Relaxed structures from a DFT study of S on O's site in free-standing monolayer SnO

They can include metastable forms and reference structures, such as a clean host or a free molecule. Learned potentials proposed many of the starting structures, and made any amorphous part.

A slab (O49SSn50, charge +2), relaxed in r2SCAN+rVV10:
100
Lattice="18.7767 0 0 0 18.7767 0 0 0 18" pbc="T T F"
Sn 2.25 5.799 7.288
Sn 16.526 5.802 7.288
Sn 2.113 9.485 7.599
Sn 16.666 9.486 7.598
Sn 5.901 5.54 7.836
Sn 12.874 5.544 7.836
O -0.001 5.983 7.793
Sn 5.956 9.426 7.795
Sn 12.817 9.428 7.796
Sn 9.391 1.761 7.922
Sn 9.385 9.418 7.919
Sn 1.945 13.038 7.883
Sn 16.832 13.036 7.883
Sn 5.67 13.236 7.89
Sn 13.104 13.233 7.891
Sn 9.386 13.378 7.89
Sn 9.39 17.013 7.906
Sn 5.471 1.821 7.952
Sn 13.308 1.821 7.954
Sn 9.388 5.425 8.011
Sn 5.388 16.964 8.01
Sn 13.389 16.961 8.013
Sn 1.799 16.796 8.139
Sn 16.973 16.794 8.141
Sn 1.67 1.812 8.198
Sn 17.101 1.813 8.202
O 0.003 9.314 8.637
O 1.818 4.222 8.705
O 16.955 4.225 8.705
O 2.006 7.549 8.697
O 16.773 7.552 8.698
O 3.952 5.735 8.761
O 14.823 5.741 8.76
O 3.976 9.361 8.759
O 14.801 9.363 8.755
O 5.899 7.501 8.932
O 12.875 7.505 8.935
O 7.399 1.74 8.979
O 11.382 1.741 8.984
O 9.386 7.392 9.014
O 1.966 11.096 9.013
O 16.814 11.094 9.015
O 5.815 11.296 8.983
O 12.958 11.294 8.987
O 9.385 11.462 8.951
O 0.001 12.891 8.998
O 7.346 17.018 8.976
O 11.433 17.015 8.979
O 5.568 3.667 9.11
O 13.208 3.673 9.108
O 3.809 13.023 9.084
O 14.968 13.018 9.082
O 7.518 13.368 9.083
O 11.254 13.365 9.083
O 5.489 15.088 9.134
O 13.286 15.082 9.136
O 5.356 0.055 9.237
O 13.422 0.053 9.237
O 3.473 1.985 9.214
O 15.299 1.988 9.219
O 9.39 3.487 9.229
O 7.572 5.434 9.248
O 11.203 5.438 9.249
O 7.675 9.435 9.228
O 11.095 9.436 9.226
O 1.863 14.807 9.152
O 16.912 14.804 9.153
O 9.388 15.274 9.175
O 9.39 18.75 9.231
Sn 0.001 7.42 9.316
O 18.775 16.619 9.42
O 3.542 16.89 9.397
O 15.233 16.885 9.403
O 1.62 18.736 9.352
O 17.15 18.735 9.354
Sn -0.002 4.641 9.541
Sn 3.938 7.535 9.975
Sn 14.838 7.539 9.975
Sn 3.679 3.971 10.13
Sn 15.095 3.976 10.13
Sn 0.002 11.026 10.092
Sn 3.91 11.143 10.148
Sn 14.867 11.141 10.148
Sn 7.6 11.409 10.245
Sn 11.171 11.408 10.246
Sn 7.47 3.546 10.329
Sn 11.308 3.549 10.33
Sn 7.604 7.474 10.291
Sn 11.168 7.476 10.291
Sn 7.457 15.19 10.27
Sn 11.318 15.186 10.271
Sn 7.42 18.766 10.282
Sn 11.358 18.765 10.284
S 18.772 2.407 10.401
Sn 0 14.635 10.359
Sn 3.719 14.884 10.378
Sn 15.056 14.878 10.38
Sn 3.605 0.039 10.49
Sn 15.169 0.036 10.494
Sn -0.001 18.319 10.712

A slab (O49SSn50, charge +2), relaxed in r2SCAN+rVV10:
100
Lattice="18.7767 0 0 0 18.7767 0 0 0 18" pbc="T T F"
Sn 2.06 9.425 7.099
Sn 16.702 9.462 7.09
Sn 2.083 13.078 7.099
Sn 16.722 13.106 7.108
Sn 9.398 1.882 7.291
Sn 9.411 5.465 7.39
Sn 5.884 9.309 7.367
Sn 12.895 9.36 7.355
Sn 5.881 13.164 7.353
Sn 12.885 13.206 7.366
Sn 9.371 17.064 7.382
Sn 13.412 1.849 7.507
Sn 5.382 1.901 7.494
Sn 5.529 5.53 7.467
Sn 13.266 5.525 7.46
Sn 1.834 5.675 7.545
Sn 16.898 5.679 7.535
Sn 9.396 9.254 7.5
Sn 9.373 13.257 7.494
Sn 1.878 16.849 7.547
Sn 5.52 17.01 7.454
Sn 13.243 16.987 7.471
Sn 16.936 16.838 7.56
O 18.765 9.509 8.017
O 0.023 13.026 8.024
O 7.379 1.895 8.347
O 2.015 11.249 8.328
O 16.773 11.285 8.334
O 11.412 1.864 8.359
O 1.947 7.694 8.448
O 16.782 7.712 8.413
O 3.951 9.424 8.359
O 14.818 9.481 8.357
O 3.969 13.054 8.37
O 14.82 13.095 8.354
O 2.005 14.823 8.433
O 7.442 5.408 8.508
O 11.382 5.403 8.525
O 13.126 7.432 8.53
O 5.905 11.232 8.473
O 9.383 11.255 8.518
O 12.867 11.286 8.48
O 16.825 14.821 8.472
O 5.662 15.103 8.52
O 7.406 17.132 8.52
O 11.331 17.113 8.512
O 9.379 0.149 8.611
O 9.409 3.61 8.622
O 9.414 7.219 8.64
O 5.664 7.401 8.579
O 13.1 15.111 8.578
O 9.36 15.298 8.62
O 5.405 0.139 8.74
Sn 1.379 1.882 8.747
O 13.387 3.622 8.742
O 18.741 5.991 8.661
O 0.029 16.526 8.669
O 13.359 0.085 8.768
Sn 17.386 1.852 8.755
O 5.414 3.656 8.764
O 3.643 5.641 8.759
O 15.114 5.646 8.788
O 7.63 9.214 8.768
O 11.166 9.244 8.768
O 7.606 13.274 8.768
O 11.134 13.298 8.765
O 3.677 16.892 8.782
O 15.12 16.869 8.771
O 15.416 1.835 9.039
O 3.349 1.902 9.025
O 1.587 3.942 9.099
O 17.143 3.91 9.085
O 1.626 18.602 9.096
O 17.178 18.57 9.108
Sn 0.006 11.264 9.33
Sn 18.751 7.963 9.533
Sn 0.03 14.56 9.549
Sn 3.888 11.24 9.562
Sn 14.89 11.285 9.561
Sn 7.468 0.146 9.728
Sn 11.29 0.122 9.736
Sn 7.489 3.627 9.734
Sn 11.322 3.611 9.735
Sn 3.782 7.667 9.707
Sn 14.978 7.699 9.692
Sn 3.816 14.84 9.696
Sn 14.98 14.845 9.714
Sn 7.53 7.295 9.805
Sn 11.287 7.313 9.796
Sn 7.596 11.248 9.814
Sn 11.172 11.27 9.815
Sn 7.495 15.214 9.786
Sn 11.235 15.22 9.799
Sn 3.726 3.904 10.068
Sn 15.045 3.885 10.07
Sn 3.742 18.65 10.066
Sn 15.041 18.608 10.08
Sn 18.747 4.636 10.412
Sn 0.025 17.88 10.423
S 18.772 1.87 10.91

A slab (O49SSn50, charge +2, net moment 2 μB), relaxed in r2SCAN+rVV10:
100
Lattice="18.7767 0 0 0 18.7767 0 0 0 18" pbc="T T F"
Sn 2.149 9.429 7.356
Sn 16.625 9.433 7.358
Sn 2.067 5.706 7.466
Sn 16.703 5.706 7.467
Sn 2.002 13.031 7.483
Sn 16.776 13.033 7.487
Sn 5.961 9.387 7.62
Sn 12.817 9.391 7.624
Sn 5.771 13.234 7.649
Sn 9.39 1.77 7.676
Sn 5.755 5.519 7.723
Sn 13.024 5.52 7.726
Sn 13.004 13.236 7.655
Sn 9.387 13.364 7.741
Sn 9.388 17.04 7.707
Sn 13.371 1.85 7.802
Sn 5.408 1.854 7.8
Sn 9.391 5.425 7.772
Sn 9.389 9.372 7.76
Sn 1.812 16.84 7.838
Sn 16.965 16.838 7.841
Sn 5.421 16.988 7.777
Sn 13.355 16.984 7.781
O 18.774 6.023 8.168
O -0.001 9.395 8.229
Sn 1.502 1.965 8.469
Sn 17.271 1.96 8.458
O 0.003 12.899 8.523
O 4.01 9.392 8.592
O 14.766 9.397 8.598
O 7.378 1.765 8.732
O 11.4 1.762 8.733
O 2.017 7.635 8.654
O 16.756 7.638 8.654
O 2.001 11.133 8.67
O 16.777 11.137 8.674
O 3.857 13.039 8.72
O 14.921 13.042 8.723
O 3.851 5.693 8.832
O 14.924 5.694 8.839
O 5.837 7.459 8.785
O 12.94 7.463 8.786
O 5.868 11.305 8.758
O 12.907 11.309 8.765
O 9.387 11.41 8.778
O 1.887 14.799 8.756
O 16.894 14.798 8.763
O 7.35 17.067 8.778
O 11.423 17.065 8.779
O 9.39 7.336 8.85
O 5.534 15.102 8.884
O 13.24 15.102 8.893
O 9.388 0.022 9.022
O 5.332 0.074 9.045
O 13.444 0.069 9.048
O 9.391 3.494 8.974
O 5.518 3.645 9.026
O 13.26 3.642 9.025
O 1.702 4.126 8.973
O 17.068 4.124 8.972
O 7.54 5.403 8.986
O 11.241 5.403 8.99
O 7.561 13.368 8.955
O 11.211 13.37 8.957
O 9.385 15.321 8.988
O 7.664 9.371 9.064
O 11.112 9.374 9.067
O 0.002 16.593 9.065
O 3.546 16.878 9.12
O 15.231 16.875 9.122
O 3.407 1.985 9.193
O 15.369 1.979 9.193
O 1.611 18.719 9.205
O 17.166 18.715 9.206
Sn 18.775 7.695 9.399
Sn 0.001 11.086 9.684
Sn 3.913 7.61 9.896
Sn 14.863 7.613 9.9
Sn 3.905 11.201 9.87
Sn 14.872 11.206 9.875
Sn 0.003 14.589 9.938
Sn 3.706 14.854 10.047
Sn 7.422 0.035 10.069
Sn 11.353 0.032 10.071
Sn 7.494 3.545 10.112
Sn 11.286 3.544 10.113
Sn 18.773 4.714 10.127
Sn 7.588 7.41 10.105
Sn 11.19 7.412 10.107
Sn 7.6 11.373 10.072
Sn 11.173 11.376 10.075
Sn 15.071 14.854 10.053
Sn 7.457 15.224 10.081
Sn 11.314 15.224 10.084
Sn 3.723 3.955 10.186
Sn 15.055 3.95 10.187
Sn 3.607 18.731 10.311
Sn 15.171 18.729 10.313
S -0.001 2.199 10.644
Sn 0 18.158 10.563

A slab (O49SSn50, charge +2), relaxed in r2SCAN+rVV10:
100
Lattice="18.7767 0 0 0 18.7767 0 0 0 18" pbc="T T F"
S 18.673 2.001 7.297
Sn 15.968 2.11 7.407
Sn 2.594 1.866 7.698
Sn 2.078 5.611 7.66
Sn 16.657 5.683 7.7
Sn 16.96 16.886 7.69
Sn 1.875 17.048 7.836
Sn 1.787 9.224 7.882
Sn 5.633 9.419 7.896
Sn 13.155 9.462 7.92
Sn 9.445 9.57 7.945
Sn 16.963 13.001 7.938
Sn 1.755 13.056 7.882
Sn 5.408 13.174 7.935
Sn 5.935 5.647 8.036
Sn 16.932 9.25 7.952
Sn 13.395 13.237 7.987
Sn 9.388 13.267 7.989
Sn 12.898 5.63 8.066
Sn 5.59 16.899 8.103
Sn 13.151 16.989 8.112
O 17.688 0.938 8.235
Sn 9.439 5.616 8.222
Sn 9.313 16.747 8.167
Sn 12.792 1.7 8.338
Sn 5.953 1.82 8.298
Sn 9.362 1.769 8.439
O 18.707 5.431 8.627
O 16.517 3.715 8.682
O 2.121 3.692 8.788
O 16.982 15.086 8.83
O 3.94 5.645 8.92
O 1.728 15.142 8.875
O 1.868 7.266 9.02
O 3.674 9.263 9.01
O 1.753 11.119 8.993
O 7.332 13.198 8.977
O 11.508 13.306 9.033
O 18.699 17.151 8.981
O 1.825 0.38 9.098
O 14.794 5.641 9.087
O 16.841 7.317 9.099
O 5.779 7.589 9.134
O 13.005 7.594 9.094
O 9.454 7.686 9.121
O 15.048 9.302 9.086
O 7.55 9.593 9.055
O 11.298 9.616 9.137
O 16.981 11.116 9.114
O 5.458 11.28 9.094
O 13.315 11.337 9.109
O 15.467 17.355 9.082
O 14.88 1.693 9.216
O 18.772 9.137 9.217
O 9.435 11.513 9.206
O 3.486 13.117 9.181
O 18.76 13.114 9.202
O 5.35 15.015 9.201
O 13.534 15.203 9.18
O 11.265 16.721 9.207
O 3.568 17.063 9.159
O 4.041 1.883 9.343
O 12.995 3.626 9.303
O 5.844 3.808 9.313
O 15.253 13.141 9.312
O 7.428 16.676 9.307
O 9.317 18.523 9.437
O 5.696 18.646 9.438
Sn 18.758 3.544 9.484
O 9.42 3.716 9.494
O 7.667 5.727 9.464
O 11.229 5.666 9.497
O 9.367 14.87 9.469
O 13.069 18.564 9.646
O 11.148 1.672 9.735
O 7.587 1.771 9.722
Sn 18.758 0.183 10.051
Sn 18.773 7.176 10.166
Sn 3.79 7.449 10.198
Sn 3.611 11.165 10.246
Sn 18.763 15.084 10.156
Sn 14.978 3.785 10.255
Sn 3.836 3.883 10.269
Sn 14.937 7.478 10.278
Sn 0.02 11.101 10.323
Sn 15.113 11.176 10.342
Sn 7.437 11.385 10.255
Sn 11.376 11.436 10.292
Sn 3.498 15.034 10.28
Sn 15.315 15.084 10.296
Sn 7.591 7.738 10.367
Sn 11.253 7.733 10.389
Sn 7.339 14.849 10.423
Sn 11.344 14.939 10.42
Sn 3.729 0.026 10.456
Sn 14.987 0.012 10.519
Sn 11.249 3.795 10.69
Sn 7.567 3.851 10.685
Sn 7.486 18.516 10.67
Sn 11.134 18.469 10.703

A slab (O49SSn50), relaxed in r2SCAN+rVV10:
100
Lattice="18.7767 0 0 0 18.7767 0 0 0 18" pbc="T T F"
S 0.006 1.881 7.621
Sn 2.634 1.89 7.587
Sn 16.153 1.869 7.587
Sn 1.995 5.467 7.635
Sn 16.772 5.46 7.634
Sn 2.01 17.071 7.633
Sn 16.791 17.07 7.636
Sn 1.757 9.284 7.718
Sn 17.012 9.295 7.716
Sn 1.766 13.233 7.716
Sn 17.024 13.248 7.719
Sn 5.485 9.4 7.765
Sn 13.305 9.419 7.759
Sn 9.399 9.516 7.79
Sn 9.387 13.021 7.792
Sn 5.478 13.113 7.761
Sn 13.302 13.138 7.766
Sn 5.796 5.713 7.888
Sn 12.993 5.698 7.883
Sn 5.785 16.829 7.883
Sn 12.99 16.825 7.891
Sn 9.402 5.802 7.99
Sn 9.38 16.729 7.992
Sn 5.984 1.89 8.065
Sn 12.797 1.864 8.068
Sn 9.39 1.876 8.157
O 18.766 5.337 8.665
O 0.018 17.198 8.668
O 1.804 7.293 8.808
O 16.955 7.297 8.796
O 7.403 9.526 8.827
O 11.397 9.538 8.83
O 1.728 11.257 8.766
O 17.05 11.272 8.764
O 7.389 12.996 8.829
O 11.385 13.013 8.83
O 1.823 15.231 8.794
O 16.98 15.242 8.806
O 2.172 0.168 8.856
O 16.632 0.156 8.868
O 2.157 3.606 8.866
O 16.615 3.589 8.86
O 3.852 5.627 8.879
O 14.924 5.613 8.893
O 3.544 9.317 8.938
O 15.232 9.335 8.947
O 5.378 11.254 8.947
O 13.407 11.281 8.942
O 3.546 13.193 8.945
O 15.24 13.218 8.942
O 3.855 16.914 8.895
O 14.936 16.912 8.883
O 5.599 7.611 9.042
O 13.193 7.613 9.014
O 18.769 9.236 9.041
O 0.009 13.293 9.044
O 5.586 14.914 9.018
O 13.19 14.928 9.044
O 5.862 3.891 9.107
O 12.923 3.864 9.098
O 9.406 7.803 9.086
O 9.395 11.269 9.126
O 9.378 14.731 9.092
O 12.922 18.643 9.116
O 5.855 18.665 9.093
O 4.177 1.893 9.237
O 14.608 1.865 9.235
O 9.398 3.892 9.152
O 7.605 5.862 9.208
O 11.2 5.854 9.212
O 7.578 16.675 9.211
O 11.179 16.672 9.206
O 9.381 18.636 9.154
O 7.643 1.884 9.472
O 11.135 1.868 9.475
Sn 0.012 0.241 9.717
Sn 18.774 3.519 9.717
Sn 18.766 7.239 9.997
Sn 0.015 15.292 9.998
Sn 3.652 7.46 10.088
Sn 15.122 7.463 10.083
Sn 0 11.264 10.075
Sn 3.534 11.256 10.07
Sn 7.383 11.262 10.111
Sn 11.405 11.274 10.11
Sn 15.247 11.276 10.07
Sn 3.656 15.065 10.084
Sn 15.135 15.077 10.09
Sn 3.887 3.833 10.199
Sn 14.893 3.812 10.198
Sn 7.486 7.772 10.215
Sn 11.32 7.773 10.209
Sn 7.461 14.758 10.212
Sn 11.301 14.765 10.217
Sn 3.889 18.72 10.196
Sn 14.901 18.704 10.202
Sn 7.594 3.94 10.41
Sn 11.198 3.929 10.409
Sn 7.579 18.601 10.408
Sn 11.185 18.591 10.413

A slab (O49SSn50), relaxed in r2SCAN+rVV10:
100
Lattice="18.7767 0 0 0 18.7767 0 0 0 18" pbc="T T F"
Sn 16.299 1.755 7.298
Sn 16.737 5.69 7.755
Sn 12.925 1.71 8.042
O 16.045 3.663 8.024
Sn 1.731 5.455 8.009
Sn 13.223 5.644 8.022
Sn 1.681 9.317 8.038
Sn 2.252 1.956 8.054
Sn 5.715 5.747 8.1
Sn 9.584 5.761 8.141
Sn 5.532 9.207 8.077
Sn 9.508 9.394 8.102
Sn 16.935 9.537 8.094
Sn 13.273 9.604 8.064
Sn 5.545 12.976 8.106
Sn 9.244 12.986 8.101
Sn 1.949 13.216 8.123
Sn 13.164 13.245 8.149
Sn 17.01 13.361 8.15
Sn 9.219 16.797 8.136
Sn 12.944 16.765 8.15
Sn 9.361 2.008 8.19
Sn 5.831 2.091 8.217
Sn 5.672 16.935 8.168
Sn 2.099 17.028 8.209
Sn 16.948 17.079 8.428
S 18.405 1.736 8.824
O 14.98 1.381 8.934
O 18.377 5.314 9.124
O 3.675 5.627 9.06
O 1.557 7.266 9.115
O 13.278 7.638 9.05
O 16.859 7.591 9.116
O 7.523 9.26 9.102
O 1.823 11.26 9.149
O 9.286 0.003 9.194
O 2.249 0.199 9.234
O 13.231 3.572 9.206
O 15.041 5.676 9.218
O 7.669 5.859 9.197
O 3.491 9.173 9.178
O 11.159 13.098 9.169
O 9.149 14.83 9.242
O 5.626 14.929 9.159
O 12.777 18.652 9.174
O 5.758 0.148 9.264
O 9.499 3.957 9.347
O 11.521 5.67 9.339
O 11.451 9.544 9.252
O 15.101 9.574 9.293
O 5.479 10.975 9.271
O 17.01 11.436 9.256
O 7.332 12.895 9.321
O 0.112 13.3 9.327
O 15.142 13.338 9.28
O 2.071 15.068 9.33
O 11.013 16.711 9.346
O 14.821 16.89 9.265
O 11.156 1.915 9.387
O 4.007 2.146 9.386
O 1.856 3.736 9.437
O 5.802 4.037 9.393
O 5.557 7.485 9.449
O 9.644 7.607 9.362
O 18.747 9.396 9.405
O 9.349 11.165 9.374
O 13.254 11.471 9.362
O 3.782 13.029 9.384
O 17.031 15.205 9.417
O 7.444 16.861 9.447
O 0.314 17.034 9.414
O 7.61 2.074 9.506
O 13.028 14.959 9.486
O 3.937 16.958 9.48
Sn 15.212 3.569 9.947
O 16.863 18.151 10.223
Sn 15.063 7.565 10.343
Sn 3.546 7.391 10.368
Sn 18.593 7.394 10.356
Sn 11.525 7.627 10.423
Sn 3.631 11.091 10.414
Sn 7.412 11.058 10.439
Sn 7.539 0.04 10.523
Sn 3.941 0.147 10.523
Sn 18.754 3.741 10.453
Sn 11.413 3.792 10.491
Sn 3.848 3.957 10.497
Sn 7.661 4.019 10.542
Sn 7.593 7.579 10.457
Sn 0.053 11.346 10.457
Sn 11.301 11.328 10.466
Sn 15.135 11.437 10.471
Sn 7.384 14.866 10.467
Sn 11.065 14.877 10.485
Sn 3.872 14.981 10.511
Sn 0.18 15.114 10.535
Sn 15.008 15.107 10.532
Sn 11.084 18.7 10.457
Sn 14.837 18.693 10.521
Sn 0.045 18.712 10.702

A slab (O49SSn50), relaxed in r2SCAN+rVV10:
100
Lattice="18.7767 0 0 0 18.7767 0 0 0 18" pbc="T T F"
Sn 16.178 1.736 7.414
Sn 2.412 1.846 7.786
Sn 16.682 16.832 7.862
Sn 1.768 17.023 7.855
Sn 1.685 13.178 8.008
Sn 5.523 13.305 8.038
Sn 12.885 2.051 8.146
Sn 2.119 5.557 8.063
Sn 5.725 5.626 8.107
Sn 17.007 9.151 8.125
Sn 1.921 9.331 8.091
Sn 5.558 9.568 8.053
Sn 9.277 9.551 8.084
Sn 13.296 12.947 8.071
Sn 16.939 13.021 8.076
Sn 9.492 13.147 8.088
Sn 5.704 16.82 8.093
Sn 13.193 16.872 8.094
Sn 5.909 1.651 8.206
S 18.521 2.321 8.223
Sn 9.26 5.73 8.178
Sn 12.929 5.737 8.217
Sn 13.178 9.291 8.154
Sn 9.567 16.765 8.174
Sn 9.372 1.756 8.274
Sn 16.898 5.457 8.336
O 16.491 0.085 8.686
O 18.552 17.125 8.944
O 2.308 3.579 9.019
O 1.629 15.195 9.027
O 3.634 16.933 9.027
O 1.826 0.146 9.09
O 14.946 2.276 9.058
O 5.647 7.628 9.111
O 3.512 13.303 9.146
O 7.498 13.268 9.083
O 13.288 14.873 9.117
O 16.848 15.029 9.113
O 13.177 0.146 9.229
O 5.799 3.629 9.197
O 9.19 7.72 9.248
O 11.186 9.463 9.177
O 17.012 11.097 9.189
O 1.787 11.267 9.166
O 5.495 11.53 9.238
O 11.445 12.995 9.216
O 7.65 16.678 9.206
O 4.044 1.645 9.268
O 9.285 3.761 9.268
O 12.786 3.87 9.306
O 0.32 5.513 9.26
O 14.813 5.63 9.292
O 2.073 7.471 9.26
O 0.089 9.212 9.319
O 15.15 9.193 9.279
O 3.773 9.509 9.312
O 7.358 9.64 9.266
O 15.149 12.983 9.307
O 14.968 16.884 9.35
O 3.958 5.602 9.363
O 7.46 5.704 9.444
O 11.019 5.813 9.436
O 17.012 7.302 9.393
O 13.286 11.092 9.356
O 9.353 11.379 9.356
O 18.714 13.164 9.378
O 9.608 14.905 9.387
O 5.528 15.055 9.383
O 11.492 16.814 9.391
O 5.773 18.492 9.437
O 9.495 18.557 9.401
O 11.136 1.844 9.515
O 13.031 7.579 9.496
O 7.614 1.673 9.579
Sn 18.593 0.234 9.935
O 16.893 4.308 10.083
Sn 15.038 0.113 10.271
Sn 3.531 15.13 10.312
Sn 18.666 15.183 10.294
Sn 3.93 3.633 10.391
Sn 0.105 3.743 10.424
Sn 3.875 7.551 10.435
Sn 7.391 7.7 10.442
Sn 0.022 11.183 10.438
Sn 3.641 11.42 10.387
Sn 7.41 11.464 10.41
Sn 7.551 14.94 10.444
Sn 15.065 14.942 10.4
Sn 3.721 18.639 10.386
Sn 7.51 3.752 10.541
Sn 0.184 7.362 10.472
Sn 15.028 7.423 10.534
Sn 11.08 7.687 10.514
Sn 15.166 11.096 10.457
Sn 11.307 11.229 10.453
Sn 11.493 14.865 10.451
Sn 11.072 3.844 10.566
Sn 14.889 3.836 10.565
Sn 7.623 18.495 10.586
Sn 11.368 18.704 10.556

A slab (O49SSn50), relaxed in r2SCAN+rVV10:
100
Lattice="18.7767 0 0 0 18.7767 0 0 0 18" pbc="T T F"
S 0.009 1.88 7.625
Sn 2.636 1.878 7.59
Sn 16.157 1.88 7.593
Sn 2.006 5.462 7.638
Sn 16.787 5.462 7.641
Sn 2.004 17.071 7.636
Sn 16.786 17.072 7.638
Sn 1.767 9.29 7.719
Sn 17.023 9.288 7.721
Sn 1.766 13.242 7.717
Sn 17.023 13.241 7.719
Sn 5.485 9.41 7.763
Sn 13.308 9.407 7.766
Sn 9.397 9.516 7.793
Sn 9.398 13.019 7.795
Sn 5.485 13.125 7.764
Sn 13.308 13.124 7.766
Sn 5.795 5.707 7.883
Sn 12.997 5.706 7.888
Sn 5.795 16.824 7.885
Sn 12.998 16.827 7.888
Sn 9.395 5.804 7.989
Sn 9.397 16.727 7.992
Sn 5.988 1.876 8.063
Sn 12.804 1.878 8.068
Sn 9.396 1.876 8.154
O 0.009 5.335 8.673
O 0.007 17.198 8.67
O 1.82 7.296 8.804
O 16.974 7.294 8.807
O 7.399 9.532 8.83
O 11.394 9.53 8.832
O 1.734 11.266 8.766
O 17.056 11.264 8.766
O 7.399 13.003 8.831
O 11.396 13.002 8.833
O 1.816 15.237 8.801
O 16.973 15.237 8.802
O 2.167 0.161 8.866
O 16.626 0.163 8.868
O 2.169 3.595 8.867
O 16.627 3.595 8.871
O 3.859 5.621 8.888
O 14.934 5.619 8.891
O 3.551 9.327 8.944
O 15.241 9.324 8.947
O 5.381 11.268 8.946
O 13.412 11.265 8.948
O 3.549 13.207 8.943
O 15.242 13.206 8.947
O 3.856 16.911 8.886
O 14.935 16.914 8.891
O 5.597 7.613 9.028
O 13.195 7.61 9.034
O 0.008 9.237 9.045
O 0.006 13.294 9.043
O 5.596 14.92 9.033
O 13.197 14.921 9.032
O 5.865 3.877 9.097
O 9.395 3.893 9.149
O 12.927 3.878 9.106
O 9.395 7.803 9.088
O 9.397 11.267 9.13
O 9.398 14.73 9.094
O 5.864 18.652 9.101
O 12.928 18.655 9.105
O 4.183 1.877 9.238
O 14.611 1.879 9.24
O 7.597 5.859 9.207
O 11.193 5.858 9.209
O 7.598 16.673 9.209
O 11.196 16.674 9.211
O 9.396 18.637 9.151
O 7.649 1.876 9.469
O 11.14 1.878 9.472
Sn 0.008 0.24 9.722
Sn 0.009 3.517 9.723
Sn 0.009 7.239 10.002
Sn 0.007 15.293 9.999
Sn 3.661 7.462 10.087
Sn 15.132 7.46 10.091
Sn 0.007 11.266 10.077
Sn 3.538 11.267 10.071
Sn 7.385 11.267 10.112
Sn 11.408 11.266 10.114
Sn 15.254 11.265 10.073
Sn 3.657 15.071 10.086
Sn 15.134 15.072 10.089
Sn 3.896 3.822 10.199
Sn 14.898 3.822 10.203
Sn 7.477 7.772 10.213
Sn 11.313 7.771 10.215
Sn 7.477 14.761 10.216
Sn 11.317 14.761 10.217
Sn 3.894 18.709 10.198
Sn 14.899 18.712 10.202
Sn 7.592 3.934 10.405
Sn 11.195 3.935 10.409
Sn 7.593 18.597 10.407
Sn 11.197 18.597 10.41

A slab (O49SSn50, charge +1, net moment 1 μB), relaxed in r2SCAN+rVV10:
100
Lattice="18.7767 0 0 0 18.7767 0 0 0 18" pbc="T T F"
Sn 16.301 1.876 7.512
Sn 16.873 5.442 7.62
Sn 16.865 17.089 7.625
S 0.27 1.872 7.664
Sn 1.692 9.33 7.721
Sn 1.69 13.211 7.726
Sn 2.061 5.518 7.778
Sn 12.995 5.621 7.812
Sn 13.329 9.349 7.778
Sn 16.943 9.283 7.754
Sn 5.543 9.467 7.769
Sn 9.482 9.5 7.807
Sn 9.486 13.025 7.804
Sn 5.546 13.066 7.767
Sn 13.328 13.178 7.779
Sn 16.94 13.255 7.759
Sn 12.988 16.911 7.816
Sn 2.061 17.011 7.785
Sn 12.763 1.881 7.935
Sn 2.754 1.874 8.033
Sn 5.722 5.792 7.98
Sn 9.322 5.805 7.966
Sn 5.727 16.741 7.982
Sn 9.329 16.73 7.967
Sn 9.245 1.881 8.097
Sn 5.762 1.876 8.389
O 16.76 0.221 8.842
O 16.764 3.532 8.837
O 0.079 5.331 8.761
O 14.974 5.482 8.791
O 16.962 7.238 8.816
O 7.494 9.559 8.819
O 1.635 11.272 8.805
O 16.942 11.267 8.788
O 7.498 12.97 8.815
O 16.953 15.298 8.825
O 14.963 17.051 8.796
O 0.076 17.196 8.761
O 1.794 7.385 8.869
O 3.536 9.412 8.861
O 11.47 9.458 8.908
O 13.433 11.263 8.886
O 3.539 13.127 8.859
O 11.47 13.066 8.909
O 1.794 15.15 8.884
O 14.674 1.878 8.969
O 13.209 7.459 8.987
O 15.193 9.252 9.037
O 5.452 11.268 9.022
O 15.189 13.278 9.043
O 13.203 15.069 8.988
O 2.295 0.109 9.092
O 2.296 3.642 9.086
O 12.911 3.804 9.066
O 9.277 3.879 9.12
O 3.858 5.757 9.093
O 11.156 5.767 9.117
O 5.606 7.734 9.09
O 9.416 7.76 9.091
O 18.687 9.255 9.07
O 9.52 11.263 9.13
O 18.682 13.285 9.074
O 5.615 14.799 9.09
O 9.421 14.768 9.084
O 3.864 16.774 9.095
O 11.156 16.767 9.129
O 9.283 18.66 9.118
O 12.904 18.736 9.065
O 5.767 3.898 9.192
O 5.771 18.632 9.197
O 11.047 1.884 9.304
O 7.528 5.884 9.261
O 7.537 16.65 9.261
O 7.527 1.878 9.504
Sn 0.003 0.224 9.81
O 4.176 1.875 9.787
Sn 0.006 3.526 9.807
Sn 14.909 0.011 10.105
Sn 14.916 3.748 10.103
Sn 15.113 7.337 10.08
Sn 18.754 7.29 10.056
Sn 3.525 11.269 10.06
Sn 7.481 11.266 10.129
Sn 11.485 11.262 10.138
Sn 15.192 11.264 10.116
Sn 18.694 11.268 10.112
Sn 15.105 15.194 10.086
Sn 18.749 15.248 10.063
Sn 3.65 7.647 10.155
Sn 11.344 7.66 10.203
Sn 7.512 7.829 10.243
Sn 7.519 14.701 10.239
Sn 3.657 14.885 10.159
Sn 11.342 14.867 10.205
Sn 11.15 3.889 10.331
Sn 11.148 18.652 10.333
Sn 7.57 3.985 10.444
Sn 7.576 18.549 10.445
Sn 3.915 3.98 10.484
Sn 3.919 18.55 10.488
